Relaxed structures from a DFT study of interstitial Si at the Si core of the Frank partial of vacancy type in SiC (P63mc)

They can include metastable forms and reference structures, such as a clean host or a free molecule. Learned potentials proposed many of the starting structures, and made any amorphous part.

The defect in the dipole's cell (C360Si361, charge +2), relaxed in r2SCAN:
721
Lattice="15.9459 -19.0004 0.0069 16.0182 19.0004 0.1043 0 0 12.3107" pbc="T T T"
Si 21.261 -10.896 0.046
C 15.936 -9.051 0.034
Si 14.179 -8.341 0.028
C 14.193 -6.469 0.043
C 21.246 -9.006 0.051
Si 24.784 -8.092 0.071
C 19.47 -6.555 0.056
C 24.777 -6.219 0.075
Si 15.978 -5.92 0.053
Si 21.219 -5.89 0.064
C 16.026 -4.053 0.072
C 21.229 -4.028 0.072
C 10.704 -3.696 0.056
Si 17.787 -3.439 0.068
Si 22.956 -3.374 0.112
Si 12.545 -3.328 0.079
C 17.871 -1.566 0.072
C 12.691 -1.506 0.145
Si 16.129 -0.936 0.096
Si 21.297 -0.937 0.082
C 16.13 0.927 0.097
Si 14.392 1.544 0.147
C 8.989 2.857 0.111
C 14.3 3.401 0.123
C 19.496 3.418 0.076
Si 10.737 3.729 0.135
Si 16.037 4.045 0.1
C 26.594 5.352 0.127
C 10.689 5.586 0.104
Si 7.117 5.731 0.065
C 16.018 5.916 0.092
Si 12.46 6.347 0.101
Si 23.073 6.347 0.107
Si 17.777 6.559 0.083
C 7.121 7.635 0.067
C 12.467 8.224 0.091
Si 10.655 8.637 0.087
Si 16 9.048 0.083
C 10.654 10.518 0.08
Si 14.186 11.476 0.092
C 14.163 13.407 0.103
C 23.074 -1.516 0.175
Si 10.978 -0.871 0.205
C 24.703 3.137 0.173
Si 26.523 3.48 0.166
C 11.044 0.916 0.262
Si 9.224 1.019 0.383
Si 24.254 1.372 0.469
Si 6.355 0.233 1.226
C 7.991 -3.311 1.409
Si 4.453 -2.301 1.436
C 4.486 -0.355 1.363
C 16.779 -16.74 1.5
C 18.619 -14.195 1.533
C 13.231 -14.002 1.532
Si 15.037 -13.46 1.535
C 9.724 -11.053 1.546
C 7.939 -8.368 1.517
Si 11.512 -8.121 1.549
C 6.157 -5.666 1.488
Si 7.964 -5.213 1.471
C 2.618 -2.9 1.473
Si 0.779 0.339 1.458
Si 22.089 1.551 1.484
C 6.348 2.281 1.482
Si 2.668 2.885 1.488
Si 20.408 -13.521 1.553
C 20.399 -11.592 1.577
C 15.042 -11.546 1.551
Si 18.609 -10.992 1.567
Si 13.289 -10.788 1.554
C 18.595 -9.094 1.58
C 13.266 -8.903 1.562
C 23.917 -8.773 1.611
Si 16.828 -8.445 1.577
Si 22.11 -8.327 1.596
C 16.839 -6.56 1.591
C 22.109 -6.458 1.602
C 11.516 -6.245 1.558
Si 18.601 -5.941 1.596
Si 13.336 -5.816 1.583
Si 23.854 -5.754 1.624
C 18.635 -4.069 1.607
C 13.394 -3.971 1.614
C 23.836 -3.936 1.634
Si 15.178 -3.412 1.615
Si 20.378 -3.423 1.611
Si 9.812 -3.005 1.597
Si 25.473 -3.023 1.631
C 29.103 -2.976 1.635
C 15.278 -1.55 1.64
C 20.462 -1.562 1.616
Si 18.709 -0.941 1.617
C 30.838 -0.291 1.582
Si 27.117 0.607 1.639
C 18.673 0.923 1.594
Si 16.944 1.558 1.636
C 27.354 2.576 1.641
Si 29.188 3.07 1.632
Si 8.04 3.297 1.627
C 16.899 3.433 1.638
C 22.074 3.396 1.616
Si 18.641 4.054 1.62
C 8.028 5.204 1.615
C 13.377 5.824 1.641
C 18.646 5.927 1.623
Si 9.776 6.072 1.637
Si 15.131 6.516 1.632
Si 20.416 6.512 1.622
C 9.792 7.955 1.627
Si 7.976 8.347 1.609
C 15.127 8.402 1.624
C 20.419 8.394 1.621
Si 23.987 8.749 1.636
Si 13.329 8.9 1.63
Si 18.657 9.072 1.619
C 13.316 10.8 1.627
C 18.64 10.972 1.613
Si 11.505 11.241 1.62
Si 22.196 11.426 1.612
Si 16.859 11.617 1.616
C 11.485 13.164 1.614
C 16.837 13.546 1.611
Si 13.217 13.983 1.63
Si 18.636 14.173 1.597
Si 14.966 16.759 1.59
Si 24.207 -1.132 1.672
Si 13.549 -0.915 1.679
C 13.572 0.924 1.703
C 11.683 3.312 1.683
Si 23.862 3.842 1.692
Si 13.415 3.975 1.663
C 23.928 5.679 1.666
Si 25.744 6.066 1.662
C 9.946 -1.176 1.776
C 25.21 0.458 1.786
Si 11.831 1.499 1.774
C 8.762 -0.07 2.032
C 7.28 -0.56 2.608
Si 7.176 -2.505 2.905
Si 3.56 0.31 2.935
Si 15.872 -16.082 3.047
C 8.827 -5.936 3.028
Si 5.307 -4.941 3.021
C 5.337 -2.998 2.982
C 1.697 -0.319 2.985
C 21.249 0.909 3.032
C 3.583 2.239 3.015
Si 5.405 2.905 3.031
C 14.032 -16.673 3.055
C 15.911 -14.159 3.068
Si 17.714 -13.548 3.075
Si 12.38 -13.266 3.078
C 17.714 -11.631 3.098
C 12.381 -11.357 3.086
Si 15.943 -10.953 3.096
Si 21.261 -10.896 3.123
Si 10.635 -10.533 3.083
C 15.934 -9.061 3.109
C 21.247 -9.008 3.13
C 10.599 -8.65 3.083
Si 19.469 -8.438 3.122
Si 14.178 -8.345 3.104
Si 8.843 -7.83 3.055
C 19.476 -6.551 3.133
C 14.193 -6.472 3.12
Si 15.977 -5.921 3.13
Si 21.228 -5.882 3.141
Si 10.657 -5.556 3.095
C 21.247 -4.014 3.146
C 10.704 -3.696 3.133
Si 17.786 -3.439 3.148
Si 21.352 -0.924 3.13
C 28.025 -0.255 3.148
Si 29.938 0.376 3.149
Si 19.517 1.55 3.115
C 5.382 4.865 3.083
Si 7.116 5.731 3.142
C 7.121 7.637 3.143
Si 19.535 11.588 3.15
C 19.521 13.51 3.137
Si 15.923 14.182 3.146
C 15.879 16.121 3.134
Si 17.716 16.755 3.114
Si 24.793 -8.075 3.153
C 24.796 -6.203 3.157
Si 26.509 -5.309 3.162
C 16.025 -4.053 3.15
C 26.481 -3.37 3.158
Si 12.545 -3.328 3.157
Si 22.982 -3.339 3.172
Si 28.123 -2.341 3.168
C 17.866 -1.567 3.159
C 12.69 -1.506 3.223
C 23.159 -1.436 3.201
Si 16.127 -0.936 3.179
C 16.123 0.927 3.186
Si 14.389 1.544 3.231
C 8.989 2.856 3.189
C 24.694 3.1 3.225
C 14.299 3.401 3.203
C 19.49 3.421 3.157
Si 26.536 3.359 3.196
Si 10.737 3.729 3.213
Si 16.036 4.047 3.181
Si 21.236 4.012 3.154
C 26.596 5.277 3.185
C 10.69 5.586 3.181
C 16.016 5.919 3.171
C 21.273 5.866 3.168
Si 12.459 6.349 3.179
Si 23.068 6.352 3.194
Si 17.774 6.564 3.164
C 12.466 8.226 3.169
C 23.073 8.222 3.177
C 17.771 8.457 3.159
Si 10.656 8.646 3.164
Si 21.317 8.965 3.163
Si 15.993 9.059 3.162
C 10.658 10.53 3.156
C 21.299 10.854 3.152
C 15.973 10.967 3.156
Si 14.174 11.514 3.164
C 14.143 13.468 3.167
Si 10.978 -0.871 3.284
C 11.045 0.916 3.341
Si 9.224 1.019 3.461
Si 24.455 1.28 3.461
Si 6.352 0.233 4.301
C 4.482 -0.354 4.438
Si 7.964 -5.213 4.548
C 7.991 -3.311 4.487
C 2.611 -2.897 4.548
Si 4.449 -2.3 4.512
Si 0.781 0.335 4.541
Si 22.16 1.519 4.506
C 16.778 -16.743 4.577
C 18.616 -14.197 4.608
C 13.232 -14.014 4.612
Si 15.033 -13.468 4.612
Si 20.406 -13.522 4.629
C 15.04 -11.553 4.63
C 9.727 -11.071 4.615
Si 18.606 -10.994 4.642
Si 13.287 -10.795 4.626
C 13.265 -8.908 4.636
C 7.941 -8.37 4.595
Si 11.514 -8.12 4.624
C 11.517 -6.245 4.634
C 6.158 -5.666 4.566
C 6.347 2.281 4.558
Si 2.665 2.883 4.563
C 20.397 -11.594 4.653
C 18.595 -9.095 4.654
C 23.918 -8.772 4.685
Si 16.828 -8.447 4.65
Si 22.112 -8.324 4.672
C 16.841 -6.56 4.665
C 22.113 -6.454 4.678
Si 18.605 -5.938 4.671
Si 13.336 -5.816 4.659
Si 23.857 -5.739 4.693
C 18.643 -4.065 4.683
C 13.394 -3.971 4.692
C 23.84 -3.914 4.704
Si 15.177 -3.412 4.692
Si 20.39 -3.413 4.681
Si 9.811 -3.005 4.675
Si 25.488 -3.003 4.704
C 29.087 -2.932 4.707
C 15.275 -1.551 4.72
C 20.499 -1.551 4.676
Si 18.732 -0.942 4.688
C 30.876 -0.294 4.678
C 18.697 0.922 4.668
Si 16.959 1.557 4.713
C 27.366 2.543 4.724
Si 29.189 3.052 4.708
Si 8.039 3.297 4.703
C 16.902 3.432 4.718
C 22.095 3.363 4.676
Si 13.416 3.975 4.742
Si 18.644 4.053 4.701
C 8.028 5.205 4.691
C 23.934 5.657 4.737
C 13.377 5.824 4.719
C 18.645 5.928 4.703
Si 25.751 6.037 4.722
Si 9.776 6.073 4.713
Si 15.129 6.519 4.71
Si 20.413 6.516 4.706
C 9.791 7.956 4.702
Si 7.977 8.349 4.684
C 15.125 8.407 4.702
C 20.416 8.396 4.702
Si 23.99 8.745 4.713
Si 13.328 8.909 4.704
Si 18.654 9.075 4.698
C 13.314 10.813 4.697
C 18.637 10.976 4.69
Si 11.506 11.262 4.692
Si 22.197 11.425 4.69
Si 16.856 11.625 4.692
C 11.489 13.185 4.69
C 16.83 13.555 4.685
Si 13.201 14.069 4.696
Si 18.632 14.176 4.673
Si 14.954 16.764 4.682
Si 24.238 -1.116 4.767
Si 13.547 -0.915 4.758
Si 27.179 0.551 4.768
C 13.572 0.924 4.785
C 11.684 3.312 4.761
Si 23.879 3.809 4.754
C 9.945 -1.176 4.854
C 25.262 0.458 4.936
Si 11.831 1.499 4.854
C 8.761 -0.07 5.109
C 7.278 -0.559 5.684
Si 7.175 -2.505 5.981
Si 3.564 0.31 6.013
C 14.046 -16.666 6.14
Si 15.882 -16.076 6.125
C 15.916 -14.154 6.147
Si 8.843 -7.829 6.131
C 8.827 -5.935 6.105
Si 5.307 -4.941 6.097
C 5.337 -2.997 6.058
C 1.71 -0.317 6.065
C 21.296 0.91 6.097
C 3.586 2.24 6.09
Si 5.406 2.906 6.107
Si 17.718 -13.545 6.151
Si 12.386 -13.255 6.15
C 17.717 -11.628 6.175
C 12.383 -11.349 6.164
Si 15.946 -10.949 6.169
Si 21.261 -10.897 6.198
Si 10.636 -10.531 6.151
C 15.935 -9.058 6.183
C 21.246 -9.009 6.203
C 10.6 -8.648 6.156
Si 19.469 -8.438 6.196
Si 14.179 -8.343 6.177
Si 24.792 -8.078 6.226
C 14.194 -6.471 6.195
C 19.476 -6.55 6.208
C 24.794 -6.206 6.229
Si 15.979 -5.92 6.205
Si 21.227 -5.88 6.214
Si 10.656 -5.556 6.172
Si 26.511 -5.315 6.236
C 16.028 -4.053 6.226
C 21.248 -4.011 6.22
C 10.704 -3.696 6.21
Si 17.789 -3.438 6.222
C 26.483 -3.372 6.247
Si 12.544 -3.329 6.234
Si 22.985 -3.34 6.244
C 17.873 -1.566 6.227
Si 21.371 -0.923 6.206
Si 29.974 0.379 6.238
Si 19.554 1.546 6.185
C 19.507 3.416 6.232
Si 21.259 3.991 6.224
C 5.383 4.866 6.158
Si 7.116 5.731 6.217
C 16.017 5.918 6.249
C 21.282 5.851 6.241
Si 17.775 6.562 6.242
C 7.121 7.636 6.218
C 12.466 8.226 6.243
C 17.771 8.456 6.237
Si 10.656 8.644 6.237
Si 21.319 8.962 6.24
Si 15.994 9.059 6.239
C 10.657 10.526 6.226
C 21.3 10.853 6.23
C 15.973 10.967 6.231
Si 14.174 11.515 6.229
Si 19.536 11.587 6.226
C 14.141 13.468 6.223
C 19.52 13.509 6.212
Si 15.921 14.183 6.225
C 15.876 16.122 6.223
Si 17.716 16.757 6.194
Si 28.134 -2.347 6.262
C 12.689 -1.506 6.301
C 23.182 -1.437 6.289
Si 16.132 -0.937 6.253
C 28.086 -0.246 6.286
C 16.138 0.926 6.265
Si 14.397 1.543 6.31
C 8.988 2.857 6.266
C 24.717 3.097 6.305
C 14.302 3.401 6.282
Si 26.55 3.379 6.252
Si 10.736 3.729 6.29
Si 16.04 4.045 6.259
C 26.603 5.291 6.254
C 10.689 5.586 6.258
Si 12.459 6.349 6.255
Si 23.075 6.341 6.266
C 23.075 8.215 6.251
Si 10.976 -0.871 6.361
C 11.043 0.915 6.418
Si 9.223 1.019 6.538
Si 24.499 1.275 6.565
Si 6.354 0.233 7.38
C 4.486 -0.354 7.516
C 6.157 -5.665 7.642
Si 7.964 -5.213 7.625
C 7.99 -3.31 7.564
C 2.617 -2.9 7.624
Si 4.453 -2.3 7.588
Si 0.801 0.341 7.621
Si 22.214 1.508 7.582
C 6.348 2.281 7.635
Si 2.675 2.888 7.64
C 16.793 -16.733 7.656
C 18.624 -14.191 7.685
C 13.246 -13.981 7.69
Si 20.411 -13.519 7.705
Si 15.049 -13.447 7.689
C 20.401 -11.591 7.73
C 15.048 -11.537 7.708
C 9.725 -11.048 7.686
Si 18.611 -10.988 7.717
Si 13.294 -10.78 7.699
C 18.596 -9.092 7.73
C 13.267 -8.898 7.711
C 7.939 -8.367 7.671
Si 16.829 -8.443 7.725
Si 22.108 -8.33 7.747
Si 11.513 -8.12 7.7
C 16.84 -6.558 7.742
C 11.516 -6.244 7.711
Si 18.604 -5.939 7.748
Si 13.336 -5.817 7.736
C 20.484 -1.552 7.739
C 18.732 0.922 7.748
Si 18.635 14.173 7.749
C 23.915 -8.779 7.759
C 22.104 -6.462 7.753
Si 23.848 -5.762 7.761
C 18.641 -4.066 7.759
C 13.395 -3.972 7.768
C 23.826 -3.945 7.772
Si 15.179 -3.413 7.768
Si 20.387 -3.417 7.754
Si 25.47 -3.056 7.78
Si 9.811 -3.005 7.752
C 29.089 -2.979 7.799
C 15.277 -1.552 7.794
Si 13.549 -0.916 7.834
Si 18.728 -0.943 7.758
C 30.899 -0.281 7.771
Si 27.257 0.634 7.816
Si 16.979 1.556 7.792
C 27.382 2.619 7.796
Si 29.218 3.097 7.783
Si 8.039 3.297 7.78
C 11.683 3.312 7.838
C 16.911 3.43 7.795
C 22.12 3.353 7.755
Si 23.902 3.808 7.825
Si 13.415 3.974 7.818
Si 18.656 4.047 7.776
C 8.028 5.205 7.768
C 23.943 5.658 7.813
C 13.376 5.824 7.795
C 18.651 5.922 7.779
Si 9.776 6.072 7.79
Si 25.75 6.075 7.781
Si 15.13 6.516 7.786
Si 20.422 6.503 7.782
C 9.792 7.954 7.777
Si 7.975 8.344 7.758
C 15.127 8.401 7.779
C 20.421 8.387 7.779
Si 23.988 8.751 7.786
Si 13.331 8.899 7.778
Si 18.658 9.07 7.774
C 13.319 10.797 7.767
C 18.641 10.971 7.766
Si 11.508 11.234 7.762
Si 22.197 11.427 7.766
Si 16.859 11.617 7.767
C 11.487 13.146 7.764
C 16.836 13.546 7.759
Si 13.213 13.99 7.762
Si 14.964 16.763 7.778
C 9.945 -1.177 7.932
Si 24.259 -1.132 7.867
C 13.572 0.923 7.859
Si 11.831 1.499 7.929
C 25.358 0.42 8.022
C 8.761 -0.07 8.187
C 7.279 -0.559 8.763
C 5.338 -2.997 9.136
Si 7.176 -2.505 9.059
C 1.717 -0.32 9.146
Si 3.57 0.311 9.093
C 14.1 -16.58 9.22
Si 15.917 -16.033 9.201
C 15.941 -14.12 9.224
Si 17.734 -13.528 9.227
Si 12.409 -13.205 9.224
C 12.395 -11.317 9.24
Si 15.956 -10.935 9.246
Si 10.636 -10.525 9.232
C 10.598 -8.645 9.236
Si 8.842 -7.827 9.209
C 8.827 -5.934 9.182
Si 10.656 -5.556 9.25
Si 5.307 -4.941 9.175
C 21.381 0.904 9.205
C 3.589 2.242 9.17
Si 5.408 2.907 9.186
C 5.384 4.867 9.237
C 17.727 -11.616 9.252
Si 21.262 -10.895 9.278
C 15.937 -9.048 9.26
C 21.246 -9.007 9.284
Si 19.467 -8.439 9.276
Si 14.179 -8.34 9.256
Si 24.777 -8.103 9.307
C 19.471 -6.554 9.288
C 14.193 -6.468 9.273
C 24.764 -6.242 9.312
Si 15.978 -5.92 9.283
Si 21.221 -5.889 9.292
Si 26.472 -5.435 9.313
C 16.027 -4.053 9.303
C 21.235 -4.026 9.298
C 10.704 -3.696 9.288
C 26.404 -3.562 9.319
Si 17.789 -3.439 9.299
Si 22.966 -3.372 9.302
Si 12.545 -3.329 9.311
C 17.873 -1.568 9.301
C 23.103 -1.511 9.303
Si 16.131 -0.938 9.328
Si 21.338 -0.939 9.267
Si 30.056 0.482 9.319
C 16.133 0.925 9.332
Si 19.588 1.546 9.271
C 8.988 2.857 9.344
C 19.518 3.412 9.311
Si 26.565 3.54 9.299
Si 16.04 4.044 9.333
Si 21.275 3.973 9.307
C 26.613 5.388 9.315
C 10.689 5.586 9.336
Si 7.117 5.731 9.296
C 21.29 5.838 9.32
C 16.018 5.916 9.324
Si 12.459 6.347 9.332
Si 23.079 6.344 9.34
Si 17.777 6.558 9.317
C 7.122 7.636 9.297
C 12.467 8.224 9.321
C 23.078 8.217 9.328
C 17.775 8.45 9.313
Si 10.655 8.637 9.316
Si 15.999 9.049 9.315
Si 21.321 8.963 9.316
C 10.653 10.518 9.305
C 21.301 10.853 9.306
C 15.983 10.952 9.308
Si 14.184 11.479 9.301
Si 19.536 11.585 9.303
C 14.159 13.415 9.292
C 19.521 13.508 9.29
Si 15.933 14.161 9.298
C 15.899 16.104 9.293
Si 17.731 16.753 9.269
Si 28.11 -2.844 9.373
C 12.69 -1.507 9.378
Si 10.977 -0.871 9.438
C 28.191 0.209 9.405
Si 14.395 1.543 9.381
C 24.757 3.113 9.382
C 14.302 3.4 9.356
Si 10.736 3.729 9.367
C 11.043 0.915 9.495
Si 9.223 1.019 9.615
Si 25.032 1.302 9.663
Si 6.355 0.233 10.459
C 7.991 -3.31 10.642
C 4.487 -0.354 10.596
C 16.793 -16.733 10.734
C 7.939 -8.366 10.749
C 6.157 -5.665 10.72
Si 7.964 -5.213 10.703
C 2.619 -2.901 10.704
Si 4.455 -2.301 10.668
Si 27.42 -1.005 10.657
Si 0.807 0.337 10.702
Si 27.256 1.209 10.71
C 6.348 2.282 10.714
Si 2.677 2.889 10.72
Si 13.264 -15.794 10.762
C 18.624 -14.19 10.765
C 13.281 -13.908 10.766
Si 20.412 -13.519 10.785
Si 15.075 -13.409 10.767
C 20.401 -11.591 10.809
C 15.063 -11.513 10.786
C 9.726 -11.049 10.773
Si 18.612 -10.987 10.799
Si 13.298 -10.773 10.785
C 18.595 -9.092 10.811
C 13.268 -8.894 10.794
C 23.912 -8.786 10.844
Si 16.828 -8.443 10.807
Si 22.111 -8.324 10.828
Si 11.512 -8.118 10.781
C 16.838 -6.558 10.822
C 22.111 -6.448 10.835
C 11.516 -6.244 10.79
Si 18.602 -5.94 10.827
Si 13.336 -5.816 10.815
Si 23.856 -5.732 10.848
C 18.638 -4.067 10.838
C 13.395 -3.971 10.846
Si 15.179 -3.413 10.846
Si 20.384 -3.421 10.836
Si 9.812 -3.005 10.83
Si 25.497 -2.964 10.838
C 20.483 -1.555 10.826
Si 18.722 -0.943 10.837
C 30.893 -0.298 10.837
C 18.707 0.922 10.808
Si 22.143 1.461 10.799
Si 18.65 4.048 10.849
C 8.027 5.205 10.847
Si 7.974 8.34 10.841
C 18.642 10.97 10.845
Si 22.197 11.427 10.844
Si 16.86 11.61 10.847
C 11.493 13.118 10.849
C 16.835 13.541 10.841
Si 18.636 14.171 10.828
Si 14.998 16.723 10.834
C 23.838 -3.881 10.864
C 29.194 -3.174 10.875
C 15.278 -1.551 10.871
Si 23.891 -1.056 10.909
Si 13.549 -0.916 10.911
C 13.572 0.923 10.934
Si 16.964 1.556 10.857
C 27.423 2.97 10.895
Si 8.039 3.297 10.859
C 11.683 3.312 10.915
C 22.126 3.319 10.85
C 16.906 3.43 10.868
Si 23.898 3.809 10.909
Si 13.415 3.974 10.895
C 23.938 5.658 10.885
C 13.376 5.823 10.873
C 18.649 5.923 10.853
Si 9.776 6.071 10.869
Si 25.747 6.074 10.881
Si 15.132 6.513 10.863
Si 20.42 6.508 10.852
C 9.791 7.953 10.858
C 15.131 8.397 10.856
C 20.421 8.39 10.852
Si 23.988 8.751 10.866
Si 13.334 8.894 10.859
Si 18.659 9.069 10.851
C 13.325 10.792 10.852
Si 11.509 11.213 10.851
Si 13.258 13.882 10.857
C 9.946 -1.177 11.009
C 23.913 0.755 11.019
Si 11.831 1.499 11.006
C 8.762 -0.07 11.265
C 7.28 -0.56 11.841
Si 7.177 -2.505 12.138
C 5.338 -2.998 12.215
C 1.712 -0.321 12.225
C 27.969 0.06 12.235
Si 3.568 0.311 12.172
C 3.587 2.241 12.249
C 14.059 -16.618 12.283
Si 15.899 -16.055 12.28
C 15.927 -14.137 12.301
Si 17.726 -13.537 12.31
Si 12.391 -13.224 12.315
C 17.722 -11.623 12.333
C 12.387 -11.33 12.32
Si 15.953 -10.938 12.333
Si 10.634 -10.527 12.317
C 10.598 -8.646 12.316
Si 8.842 -7.828 12.288
C 8.827 -5.934 12.261
Si 10.656 -5.556 12.328
Si 5.308 -4.941 12.253
Si 29.972 0.447 12.341
C 21.213 0.899 12.304
Si 5.407 2.906 12.265
C 5.383 4.866 12.317
Si 19.466 -8.44 12.355
Si 26.489 -5.391 12.385
C 26.445 -3.453 12.386
Si 28.174 -2.792 12.387
Si 19.502 1.547 12.357
Si 21.25 3.997 12.379
C 21.28 5.855 12.389
C 23.076 8.219 12.406
C 17.776 8.45 12.391
Si 21.32 8.963 12.393
C 21.3 10.853 12.384
C 15.984 10.95 12.389
Si 19.536 11.586 12.382
C 19.521 13.508 12.369
Si 15.933 14.16 12.384
C 15.897 16.105 12.375
Si 17.73 16.752 12.351
